Relaxed structures from a DFT study of Li on Mg's site next to a vacancy of O in MgO (Fm-3m)

They can include metastable forms and reference structures, such as a clean host or a free molecule. Learned potentials proposed many of the starting structures, and made any amorphous part.

A periodic cell (LiMg79O79, charge +1), relaxed in HSE06:
159
Lattice="4.2019 8.4039 -8.4039 8.4039 8.4039 4.2019 8.4039 -8.4039 4.2019" pbc="T T T"
O 6.301 6.35 -6.352
Mg 4.201 6.333 -6.336
Mg 6.268 8.404 -6.112
O 8.394 2.108 -4.201
Mg 10.521 2.082 -4.204
O 2.105 4.196 -4.198
Mg 4.199 4.206 -4.206
O 6.298 4.205 -4.205
Mg 8.406 4.197 -4.203
O 10.5 4.205 -4.208
Mg 12.584 4.225 -4.204
O 4.211 6.301 -4.202
Mg 6.295 6.287 -4.174
O 8.39 6.31 -4.213
Mg 10.497 6.302 -4.208
O 6.308 8.404 -4.151
Mg 8.407 8.404 -4.179
O 10.489 8.404 -4.217
O 8.39 10.499 -4.213
Mg 10.497 10.507 -4.208
O 10.5 12.604 -4.208
Mg 12.584 12.584 -4.204
O 14.705 2.055 -2.15
O 8.405 0.001 -2.1
Mg 10.526 0.001 -2.126
O 12.648 0.001 -2.081
O 2.099 2.054 -2.052
Mg 4.19 2.099 -2.097
O 6.289 2.093 -2.09
Mg 8.414 2.1 -2.107
O 10.513 2.101 -2.107
Mg 12.605 2.072 -2.134
O 4.193 4.193 -2.092
Mg 6.302 4.198 -2.097
O 8.402 4.201 -2.101
Mg 10.507 4.195 -2.109
O 12.612 4.206 -2.102
Mg 14.7 4.234 -2.086
O 6.303 6.296 -2.091
Mg 8.401 6.298 -2.1
O 10.501 6.3 -2.113
Mg 12.602 6.307 -2.107
O 14.701 6.312 -2.094
Mg 16.81 6.313 -2.094
O 8.403 8.404 -2.101
Mg 10.503 8.404 -2.118
O 12.603 8.404 -2.109
Mg 14.708 8.404 -2.101
O 16.801 8.404 -2.101
Mg 8.401 10.511 -2.1
O 10.501 10.509 -2.113
Mg 12.602 10.502 -2.107
O 14.701 10.497 -2.094
Mg 16.81 10.496 -2.094
Mg 10.507 12.614 -2.109
O 12.612 12.603 -2.102
Mg 14.7 12.575 -2.086
O 10.511 8.404 -0.051
Mg 6.333 -2.117 0
O 8.412 -2.104 -0.003
Mg 10.513 -2.096 -0.01
Mg 4.393 0.001 0
O 6.346 0.001 0
Mg 8.43 0.001 -0.008
O 10.511 0.001 -0.006
Mg 12.587 0.001 0.019
O 4.14 2.048 0
Mg 6.333 2.118 0
O 8.412 2.106 -0.003
Mg 10.513 2.098 -0.01
O 12.615 2.104 0
Mg 14.699 2.118 0.028
Mg 2.066 2.296 0
Mg 4.212 4.232 0.003
O 6.294 4.193 0.003
Mg 8.407 4.207 0.003
O 10.509 4.209 0.004
Mg 12.603 4.199 -0.004
O 14.702 4.2 -0.003
Mg 16.81 4.208 -0.001
Mg 6.309 6.307 0.01
O 8.412 6.301 0.002
Mg 10.499 6.288 -0.029
O 12.594 6.312 0.009
Mg 14.704 6.306 0.004
O 16.798 6.297 0.001
Mg 18.925 6.323 -0.002
Mg 8.385 8.404 -0.017
Mg 12.613 8.404 -0.026
O 14.692 8.404 0.013
Mg 16.81 8.404 -0.002
O 18.856 8.404 -0.002
Li 20.761 8.404 -0.003
Mg 10.499 10.521 -0.029
O 12.594 10.497 0.009
Mg 14.704 10.503 0.004
Mg 10.47 8.404 1.91
O 4.139 0.001 2.045
Mg 6.304 -4.206 2.104
O 8.41 -4.198 2.099
Mg 10.5 -4.172 2.085
Mg 4.191 -2.1 2.096
O 6.29 -2.09 2.088
Mg 8.41 -2.097 2.097
O 10.509 -2.094 2.095
Mg 12.607 -2.096 2.106
Mg 6.331 0.001 2.113
O 8.408 0.001 2.099
Mg 10.508 0.001 2.101
O 12.607 0.001 2.108
Mg 14.703 0.001 2.119
Mg 4.191 2.101 2.096
O 6.29 2.092 2.088
Mg 8.41 2.098 2.097
O 10.509 2.095 2.095
Mg 12.607 2.098 2.106
O 14.707 2.109 2.111
Mg 6.304 4.207 2.104
O 8.41 4.199 2.099
Mg 10.5 4.173 2.085
O 12.597 4.212 2.11
Mg 14.705 4.207 2.105
O 16.805 4.205 2.101
O 6.307 6.304 2.105
Mg 8.401 6.333 2.133
Mg 12.594 6.306 2.105
O 14.693 6.312 2.112
Mg 16.818 6.305 2.095
O 18.917 6.304 2.095
O 10.503 6.351 2.15
O 8.445 8.404 2.08
Mg 14.736 8.404 2.087
O 12.543 8.404 2.157
O 8.444 -6.276 4.201
O 10.511 -4.147 4.202
O 8.396 -2.092 4.196
Mg 10.506 -2.079 4.203
O 12.611 -2.095 4.206
Mg 8.405 0.001 4.2
O 10.504 0.001 4.202
Mg 12.612 0.001 4.211
O 14.711 0.001 4.208
O 8.396 2.093 4.196
Mg 10.506 2.081 4.203
O 12.611 2.096 4.206
Mg 14.713 2.098 4.212
O 16.816 2.104 4.204
O 10.511 4.148 4.202
Mg 12.615 4.173 4.204
O 14.698 4.212 4.205
Mg 16.811 4.198 4.205
Mg 10.47 6.109 4.202
O 8.444 6.277 4.201
O 12.544 6.357 4.202
O 12.595 -4.209 6.295
Mg 14.724 0.001 6.324
O 14.711 2.101 6.307
Mg 16.805 2.072 6.335
O 12.595 4.21 6.295

A periodic cell (LiMg79O79, net moment 1 μB), relaxed in HSE06:
159
Lattice="4.2019 8.4039 -8.4039 8.4039 8.4039 4.2019 8.4039 -8.4039 4.2019" pbc="T T T"
Mg 4.2 6.335 -6.335
O 6.304 6.32 -6.321
Mg 6.271 8.404 -6.216
O 8.396 2.107 -4.201
Mg 10.527 2.078 -4.202
O 2.102 4.2 -4.2
Mg 4.2 4.207 -4.206
O 6.301 4.204 -4.203
Mg 8.407 4.197 -4.202
O 10.499 4.207 -4.204
Mg 12.594 4.211 -4.203
O 4.205 6.3 -4.198
Mg 6.297 6.296 -4.192
O 8.397 6.306 -4.206
Mg 10.501 6.302 -4.204
O 6.308 8.404 -4.181
Mg 8.404 8.404 -4.193
O 10.499 8.404 -4.207
O 8.397 10.503 -4.206
Mg 10.5 10.507 -4.204
O 10.499 12.602 -4.204
Mg 12.594 12.598 -4.203
O 8.399 0 -2.097
Mg 10.529 0 -2.126
O 12.623 0.001 -2.061
O 2.102 2.085 -2.083
Mg 4.195 2.1 -2.098
O 6.296 2.099 -2.096
Mg 8.41 2.099 -2.105
O 10.507 2.102 -2.102
Mg 12.604 2.07 -2.133
O 14.708 2.085 -2.119
O 4.198 4.198 -2.097
Mg 6.302 4.201 -2.099
O 8.402 4.201 -2.101
Mg 10.508 4.196 -2.106
O 12.608 4.207 -2.098
Mg 14.702 4.214 -2.095
O 6.303 6.3 -2.097
Mg 8.402 6.3 -2.1
O 10.503 6.303 -2.105
Mg 12.604 6.304 -2.102
O 14.704 6.307 -2.099
Mg 16.811 6.309 -2.096
O 8.404 8.404 -2.102
Mg 10.504 8.404 -2.106
O 12.605 8.404 -2.104
Mg 14.708 8.404 -2.101
Mg 8.402 10.509 -2.1
O 10.503 10.506 -2.105
Mg 12.604 10.505 -2.102
O 14.704 10.502 -2.099
Mg 16.811 10.499 -2.096
Mg 10.508 12.613 -2.106
O 12.608 12.602 -2.098
Mg 14.702 12.594 -2.094
Mg 6.315 -2.109 0
O 8.405 -2.102 -0.001
Mg 10.51 -2.097 -0.007
Mg 4.288 0.001 0
O 6.315 0.001 0.001
Mg 8.415 0 -0.006
O 10.503 0.001 0.001
Mg 12.595 0.001 0.008
O 4.181 2.086 0
Mg 6.315 2.11 0
O 8.405 2.103 -0.002
Mg 10.51 2.098 -0.007
O 12.609 2.105 0.004
Mg 14.701 2.109 0.01
Mg 2.07 2.191 0
Mg 4.206 4.214 0.002
O 6.299 4.199 0.001
Mg 8.405 4.207 0.004
O 10.506 4.205 0.001
Mg 12.604 4.198 -0.004
O 14.705 4.201 -0.001
Mg 16.811 4.208 0
Mg 6.308 6.307 0.007
O 8.407 6.3 -0.002
Mg 10.499 6.296 -0.011
O 12.601 6.306 0.004
Mg 14.706 6.304 0.002
O 16.8 6.298 0.001
Mg 18.931 6.327 -0.001
Mg 8.393 8.405 -0.006
O 10.511 8.404 -0.021
Mg 12.608 8.404 -0.009
O 14.7 8.404 0.005
Mg 16.811 8.404 -0.001
O 18.859 8.404 0
Li 20.838 8.405 -0.001
Mg 10.499 10.513 -0.01
O 12.601 10.502 0.004
Mg 14.706 10.505 0.002
Mg 10.473 8.404 2.014
Mg 6.306 -4.206 2.105
O 8.406 -4.197 2.098
Mg 10.5 -4.19 2.094
Mg 4.196 -2.1 2.098
O 6.298 -2.096 2.096
Mg 8.406 -2.1 2.098
O 10.506 -2.098 2.1
Mg 12.606 -2.1 2.103
O 4.181 0.001 2.085
Mg 6.313 0 2.107
O 8.403 0 2.1
Mg 10.505 0 2.101
O 12.605 0.001 2.104
Mg 14.704 0.001 2.108
Mg 4.195 2.101 2.098
O 6.298 2.097 2.096
Mg 8.406 2.101 2.098
O 10.506 2.099 2.1
Mg 12.606 2.101 2.103
O 14.706 2.105 2.105
Mg 6.305 4.207 2.105
O 8.406 4.198 2.098
Mg 10.5 4.191 2.094
O 12.602 4.207 2.104
Mg 14.706 4.204 2.103
O 16.806 4.204 2.101
O 6.303 6.303 2.102
Mg 8.402 6.335 2.133
O 10.506 6.321 2.119
Mg 12.599 6.305 2.104
O 14.7 6.306 2.106
Mg 16.814 6.306 2.097
O 18.91 6.303 2.1
O 8.421 8.404 2.061
O 12.585 8.404 2.118
Mg 14.718 8.404 2.094
O 8.421 -6.26 4.202
O 10.51 -4.179 4.202
O 8.401 -2.096 4.2
Mg 10.506 -2.093 4.203
O 12.608 -2.099 4.204
Mg 8.404 0 4.201
O 10.503 0 4.201
Mg 12.611 0 4.208
O 14.705 0.001 4.201
O 8.4 2.097 4.2
Mg 10.506 2.094 4.203
O 12.608 2.1 4.204
Mg 14.712 2.098 4.209
O 16.811 2.105 4.2
O 10.51 4.18 4.202
Mg 12.61 4.191 4.204
O 14.703 4.206 4.203
Mg 16.809 4.198 4.206
Mg 10.473 6.215 4.202
O 8.421 6.261 4.202
O 12.585 6.319 4.202
O 12.601 -4.204 6.3
O 12.6 0.001 6.3
Mg 14.73 0.001 6.327
O 14.707 2.102 6.304
Mg 16.806 2.07 6.335
O 12.601 4.205 6.3

A periodic cell (LiMg79O79, charge -1), relaxed in HSE06:
159
Lattice="4.2019 8.4039 -8.4039 8.4039 8.4039 4.2019 8.4039 -8.4039 4.2019" pbc="T T T"
Mg 4.202 6.337 -6.337
O 6.303 6.293 -6.293
Mg 6.27 8.404 -6.32
O 8.419 8.404 -6.286
O 8.398 2.107 -4.203
Mg 10.531 2.075 -4.203
O 12.6 2.16 -4.202
Mg 4.2 4.207 -4.206
O 6.302 4.201 -4.2
Mg 8.406 4.199 -4.203
O 10.497 4.21 -4.202
O 4.2 6.298 -4.195
Mg 6.298 6.304 -4.204
O 8.402 6.303 -4.2
Mg 10.502 6.302 -4.203
O 6.307 8.404 -4.194
Mg 8.399 8.404 -4.203
O 10.508 8.404 -4.198
O 8.402 10.506 -4.2
Mg 10.502 10.506 -4.203
O 10.497 12.599 -4.202
O 12.6 14.649 -4.202
Mg 6.304 0 -2.101
O 8.397 0 -2.096
Mg 10.531 0 -2.129
O 2.101 2.112 -2.111
Mg 4.196 2.097 -2.096
O 6.304 2.103 -2.102
Mg 8.408 2.099 -2.105
O 10.501 2.103 -2.1
Mg 12.606 2.068 -2.135
O 14.707 2.112 -2.091
O 4.202 4.203 -2.102
Mg 6.302 4.202 -2.101
O 8.403 4.201 -2.101
Mg 10.508 4.197 -2.105
O 12.605 4.21 -2.096
Mg 14.702 4.201 -2.103
O 6.302 6.302 -2.101
Mg 8.403 6.301 -2.101
O 10.505 6.304 -2.102
Mg 12.605 6.301 -2.099
O 14.706 6.305 -2.102
Mg 16.812 6.306 -2.097
O 8.404 8.404 -2.103
Mg 10.504 8.404 -2.1
O 12.607 8.404 -2.102
Mg 14.709 8.404 -2.101
Mg 8.403 10.508 -2.101
O 10.505 10.505 -2.102
Mg 12.605 10.507 -2.099
O 14.706 10.504 -2.102
Mg 16.812 10.502 -2.097
Mg 10.508 12.612 -2.105
O 12.605 12.599 -2.096
Mg 14.703 12.608 -2.103
O 12.599 0 -2.043
O 10.504 -4.199 -0.003
Mg 6.304 -2.103 0
O 8.403 -2.101 -0.001
Mg 10.508 -2.097 -0.006
Mg 4.192 0 0
O 6.303 0 0.001
Mg 8.407 0 -0.005
O 10.496 0 0.007
Mg 12.603 0 -0.001
Mg 2.069 2.085 0
O 4.217 2.118 0
Mg 6.304 2.104 0
O 8.403 2.101 -0.001
Mg 10.508 2.098 -0.006
O 12.604 2.107 0.007
Mg 14.701 2.1 -0.002
Mg 4.2 4.202 0.001
O 6.305 4.206 0
Mg 8.405 4.207 0.004
O 10.504 4.2 -0.002
Mg 12.604 4.198 -0.004
O 14.706 4.204 0.002
Mg 16.81 4.206 -0.001
Mg 6.308 6.307 0.005
O 8.404 6.298 -0.008
Mg 10.5 6.304 0.001
O 12.606 6.302 -0.001
Mg 14.706 6.302 0.001
O 16.801 6.298 -0.001
Mg 18.935 6.33 -0.001
Mg 8.402 8.404 0
O 10.511 8.404 -0.008
Mg 12.603 8.404 0.002
O 14.708 8.404 -0.004
Mg 16.81 8.404 -0.001
O 18.855 8.404 -0.001
Li 20.923 8.404 0
Mg 10.5 10.505 0.001
O 12.606 10.506 -0.001
Mg 14.706 10.506 0.001
O 8.398 8.404 2.042
O 4.201 -4.203 2.101
Mg 6.306 -4.206 2.104
O 8.403 -4.194 2.095
Mg 10.5 -4.203 2.102
Mg 4.196 -2.096 2.096
O 6.304 -2.1 2.102
Mg 8.404 -2.102 2.099
O 10.504 -2.099 2.102
Mg 12.605 -2.102 2.1
Mg 6.303 0 2.101
O 8.402 0 2.102
Mg 10.504 0 2.1
O 12.603 0 2.102
Mg 14.705 0 2.101
Mg 4.196 2.097 2.096
O 6.304 2.101 2.102
Mg 8.403 2.103 2.099
O 10.504 2.1 2.102
Mg 12.605 2.103 2.1
O 14.706 2.102 2.101
Mg 6.306 4.207 2.104
O 8.403 4.195 2.095
Mg 10.5 4.204 2.102
O 12.606 4.201 2.1
Mg 14.706 4.203 2.101
O 16.807 4.203 2.101
O 6.3 6.302 2.099
Mg 8.404 6.337 2.134
O 10.505 6.293 2.091
Mg 12.599 6.308 2.106
O 14.708 6.302 2.1
Mg 16.812 6.306 2.097
O 18.905 6.302 2.102
Mg 10.473 8.404 2.117
O 12.621 8.404 2.085
Mg 8.401 -4.202 4.202
O 10.51 -4.194 4.202
O 8.404 -2.097 4.202
Mg 10.506 -2.102 4.202
O 12.606 -2.1 4.201
Mg 8.403 0 4.202
O 10.503 0 4.201
Mg 12.611 0 4.205
O 14.699 0 4.193
O 8.404 2.098 4.202
Mg 10.506 2.102 4.202
O 12.606 2.101 4.201
Mg 14.712 2.098 4.207
O 16.808 2.107 4.194
Mg 8.401 4.203 4.202
O 10.51 4.194 4.202
Mg 12.604 4.203 4.203
O 14.709 4.199 4.201
Mg 16.809 4.197 4.206
Mg 10.473 6.319 4.202
O 12.621 6.287 4.202
O 12.605 -4.2 6.303
O 12.6 0 6.296
Mg 14.734 0 6.329
O 14.703 2.103 6.3
Mg 16.808 2.068 6.336

A periodic cell (LiMg79O79, charge +1), relaxed in DD-r2SCAN (33.3% exact exchange):
159
Lattice="4.1658 8.3316 -8.3316 8.3316 8.3316 4.1658 8.3316 -8.3316 4.1658" pbc="T T T"
Mg 8.322 6.249 -6.252
Mg 4.165 6.278 -6.28
O 6.248 6.294 -6.295
Mg 8.322 10.414 -6.252
Mg 6.215 8.332 -6.059
O 8.323 2.089 -4.163
Mg 10.432 2.063 -4.167
O 2.087 4.16 -4.161
Mg 4.164 4.169 -4.169
O 6.245 4.169 -4.167
Mg 8.335 4.16 -4.166
O 10.411 4.168 -4.171
Mg 12.477 4.188 -4.167
O 4.176 6.247 -4.165
Mg 10.408 6.247 -4.171
O 8.319 6.255 -4.176
O 10.4 8.332 -4.18
O 8.319 10.408 -4.176
Mg 10.408 10.417 -4.171
O 10.411 12.495 -4.171
Mg 12.477 12.475 -4.167
Mg 6.243 6.233 -4.138
O 6.254 8.332 -4.115
Mg 8.336 8.332 -4.142
O 8.333 0 -2.08
Mg 10.437 0 -2.107
O 12.54 0 -2.062
O 14.58 2.038 -2.13
Mg 4.156 2.081 -2.079
O 6.236 2.074 -2.071
Mg 8.342 2.081 -2.087
O 10.423 2.082 -2.087
Mg 12.496 2.054 -2.114
O 4.158 4.157 -2.073
Mg 6.249 4.162 -2.078
O 8.33 4.164 -2.082
Mg 10.418 4.159 -2.09
O 12.505 4.169 -2.083
Mg 14.575 4.196 -2.068
O 6.25 6.241 -2.072
Mg 8.33 6.244 -2.081
O 10.412 6.245 -2.093
Mg 12.495 6.252 -2.088
O 14.576 6.257 -2.075
Mg 16.666 6.258 -2.075
O 8.332 8.332 -2.083
Mg 10.414 8.332 -2.099
O 12.496 8.332 -2.09
Mg 14.583 8.332 -2.082
O 16.658 8.332 -2.082
Mg 8.33 10.42 -2.081
O 10.412 10.418 -2.093
Mg 12.495 10.412 -2.088
O 14.576 10.407 -2.075
Mg 16.666 10.405 -2.075
Mg 10.418 12.505 -2.09
O 12.505 12.495 -2.083
Mg 14.575 12.468 -2.068
O 2.083 2.037 -2.035
Mg 6.279 -2.099 0.001
O 8.34 -2.087 -0.002
Mg 10.423 -2.079 -0.008
Mg 4.356 0 0.001
O 6.293 0 0.001
Mg 8.359 0 -0.006
O 10.422 0 -0.005
Mg 12.48 0 0.021
O 4.106 2.031 0.001
Mg 6.279 2.099 0.001
O 8.34 2.087 -0.002
Mg 10.423 2.079 -0.008
O 12.508 2.085 0.001
Mg 14.574 2.099 0.028
Mg 2.049 2.275 0.001
Mg 4.176 4.195 0.003
O 6.241 4.157 0.004
Mg 8.335 4.171 0.004
O 10.419 4.172 0.004
Mg 12.496 4.163 -0.003
O 14.577 4.163 -0.001
Mg 16.666 4.172 0
O 8.341 6.247 0.004
Mg 10.41 6.233 -0.027
O 16.654 6.243 0.002
Mg 6.255 6.252 0.011
O 12.487 6.257 0.01
Mg 14.579 6.251 0.005
Mg 18.763 6.269 -0.001
Mg 8.315 8.332 -0.016
O 10.422 8.332 -0.049
Mg 12.506 8.332 -0.025
O 14.567 8.332 0.014
Mg 16.665 8.332 -0.001
O 18.694 8.332 0
Li 20.585 8.332 -0.001
Mg 10.41 10.43 -0.027
O 12.487 10.407 0.01
Mg 14.579 10.413 0.005
Mg 10.382 8.332 1.895
O 4.105 0 2.029
Mg 6.251 -4.17 2.087
O 8.338 -4.163 2.083
Mg 10.411 -4.137 2.069
O 6.238 -2.073 2.071
Mg 8.339 -2.08 2.08
O 10.419 -2.076 2.078
Mg 12.499 -2.079 2.089
Mg 6.277 0 2.095
O 8.337 0 2.082
Mg 10.418 0 2.084
O 12.499 0 2.091
Mg 14.577 0 2.103
O 6.238 2.073 2.071
Mg 8.339 2.08 2.08
O 10.419 2.077 2.078
Mg 12.499 2.079 2.089
O 14.581 2.09 2.093
Mg 10.411 4.137 2.069
O 4.156 4.158 2.076
Mg 6.251 4.171 2.087
O 8.338 4.163 2.083
O 12.49 4.175 2.093
Mg 14.58 4.17 2.087
O 16.662 4.168 2.084
O 6.254 6.249 2.088
O 18.755 6.249 2.079
Mg 8.329 6.278 2.115
O 10.414 6.295 2.131
Mg 12.488 6.25 2.087
O 14.568 6.257 2.095
Mg 16.674 6.251 2.078
O 8.374 8.332 2.064
O 12.437 8.332 2.138
Mg 14.61 8.332 2.07
O 8.372 -6.223 4.166
O 10.421 -4.112 4.166
O 8.325 -2.075 4.161
Mg 10.416 -2.062 4.167
O 12.503 -2.078 4.171
Mg 8.334 0 4.164
O 10.415 0 4.166
Mg 12.504 0 4.176
O 14.586 0 4.173
O 8.325 2.075 4.161
Mg 10.416 2.062 4.167
O 12.503 2.078 4.171
Mg 14.587 2.08 4.176
O 16.672 2.085 4.169
O 10.421 4.112 4.166
Mg 12.508 4.137 4.169
O 14.573 4.175 4.17
Mg 16.667 4.161 4.169
Mg 10.381 6.056 4.166
O 8.372 6.223 4.166
O 12.438 6.301 4.167
O 12.488 4.173 6.242
Mg 14.598 0 6.271
O 14.585 2.083 6.254
Mg 16.661 2.054 6.281

A periodic cell (LiMg79O79, net moment 1 μB), relaxed in DD-r2SCAN (33.3% exact exchange):
159
Lattice="4.1658 8.3316 -8.3316 8.3316 8.3316 4.1658 8.3316 -8.3316 4.1658" pbc="T T T"
Mg 8.326 6.249 -6.25
Mg 4.164 6.279 -6.28
O 6.25 6.265 -6.265
Mg 8.326 10.414 -6.25
Mg 6.218 8.332 -6.163
O 8.324 2.088 -4.165
Mg 10.437 2.059 -4.166
O 2.084 4.164 -4.164
Mg 4.164 4.17 -4.169
O 6.247 4.167 -4.166
Mg 8.335 4.161 -4.166
O 10.409 4.17 -4.167
Mg 12.486 4.175 -4.166
O 4.169 6.245 -4.162
Mg 6.243 6.242 -4.155
Mg 10.411 6.247 -4.167
O 8.326 6.251 -4.169
Mg 8.332 8.332 -4.157
O 10.409 8.332 -4.17
O 8.326 10.412 -4.169
Mg 10.411 10.416 -4.167
O 10.409 12.493 -4.167
Mg 12.486 12.489 -4.166
O 6.254 8.332 -4.145
O 8.327 0 -2.078
Mg 10.438 0 -2.107
O 2.084 2.067 -2.065
Mg 4.16 2.082 -2.08
O 6.243 2.08 -2.078
Mg 8.338 2.08 -2.087
O 10.416 2.083 -2.083
Mg 12.495 2.053 -2.114
O 14.582 2.067 -2.099
O 4.162 4.162 -2.079
Mg 6.248 4.165 -2.081
O 8.33 4.165 -2.082
Mg 10.417 4.16 -2.087
O 12.5 4.17 -2.08
Mg 14.576 4.177 -2.076
O 6.248 6.246 -2.079
Mg 8.33 6.245 -2.082
O 10.413 6.248 -2.087
Mg 12.496 6.249 -2.083
O 14.578 6.252 -2.08
Mg 16.667 6.255 -2.077
O 8.332 8.332 -2.083
Mg 10.414 8.332 -2.088
O 12.497 8.332 -2.085
Mg 14.582 8.332 -2.082
Mg 8.33 10.418 -2.082
O 10.413 10.415 -2.087
Mg 12.496 10.414 -2.083
O 14.578 10.411 -2.08
Mg 16.667 10.409 -2.077
Mg 10.417 12.504 -2.087
O 12.5 12.493 -2.08
Mg 14.576 12.486 -2.076
O 12.515 0 -2.042
Mg 6.26 -2.091 0
O 8.333 -2.084 -0.001
Mg 10.419 -2.079 -0.006
Mg 4.25 0 0.001
O 6.26 0 0.001
Mg 8.343 0 -0.005
O 10.413 0 0.002
Mg 12.487 0 0.009
O 4.146 2.068 0.001
Mg 6.26 2.091 0.001
O 8.333 2.084 -0.001
Mg 10.419 2.079 -0.006
O 12.501 2.087 0.004
Mg 14.575 2.09 0.01
Mg 2.052 2.17 0.001
Mg 4.17 4.177 0.002
O 6.245 4.163 0.002
Mg 8.332 4.17 0.004
O 10.415 4.168 0.002
Mg 12.495 4.161 -0.004
O 14.579 4.164 0
Mg 16.666 4.171 0
O 8.335 6.245 -0.002
Mg 10.409 6.242 -0.009
Mg 14.58 6.249 0.002
O 16.656 6.244 0.001
Mg 6.253 6.252 0.007
O 12.493 6.252 0.004
Mg 18.768 6.272 0
Mg 8.322 8.332 -0.006
O 10.421 8.332 -0.02
Mg 12.5 8.332 -0.008
O 14.573 8.332 0.005
Mg 16.665 8.332 0
O 18.696 8.332 0
Li 20.661 8.332 0
Mg 10.409 10.422 -0.009
O 12.493 10.412 0.004
Mg 14.58 10.415 0.002
O 8.349 8.332 2.044
Mg 10.384 8.332 1.999
Mg 6.251 -4.171 2.087
O 8.334 -4.161 2.08
Mg 10.41 -4.155 2.077
O 6.244 -2.079 2.079
Mg 8.334 -2.082 2.081
O 10.415 -2.08 2.082
Mg 12.497 -2.082 2.086
O 4.145 0 2.068
Mg 6.258 0 2.089
O 8.331 0 2.083
Mg 10.415 0 2.083
O 12.497 0 2.087
Mg 14.578 0 2.091
O 6.244 2.079 2.079
Mg 8.334 2.083 2.081
O 10.415 2.08 2.082
Mg 12.497 2.082 2.086
O 14.58 2.086 2.087
Mg 6.251 4.171 2.087
O 8.334 4.162 2.08
Mg 10.41 4.155 2.077
O 12.494 4.17 2.087
Mg 14.58 4.167 2.085
O 16.662 4.167 2.084
O 6.249 6.248 2.084
Mg 12.491 6.25 2.086
O 18.748 6.248 2.083
Mg 8.329 6.279 2.115
O 10.416 6.265 2.101
O 14.574 6.252 2.088
Mg 16.669 6.251 2.079
O 12.477 8.332 2.1
Mg 14.592 8.332 2.077
O 8.348 -6.207 4.166
O 10.42 -4.144 4.166
O 8.328 -2.078 4.164
Mg 10.416 -2.075 4.167
O 12.499 -2.081 4.168
Mg 8.332 0 4.166
O 10.413 0 4.166
Mg 12.502 0 4.172
O 14.579 0 4.165
O 8.328 2.079 4.164
Mg 10.416 2.075 4.167
O 12.499 2.081 4.168
Mg 14.585 2.08 4.173
O 16.667 2.087 4.164
O 10.42 4.144 4.166
Mg 12.501 4.155 4.168
O 14.576 4.169 4.168
Mg 16.664 4.162 4.17
O 8.348 6.207 4.166
Mg 10.384 6.162 4.166
O 12.477 6.264 4.167
O 12.493 -4.168 6.246
O 12.492 0 6.246
O 12.493 4.169 6.246
Mg 14.603 0 6.273
O 14.58 2.084 6.25
Mg 16.661 2.053 6.281
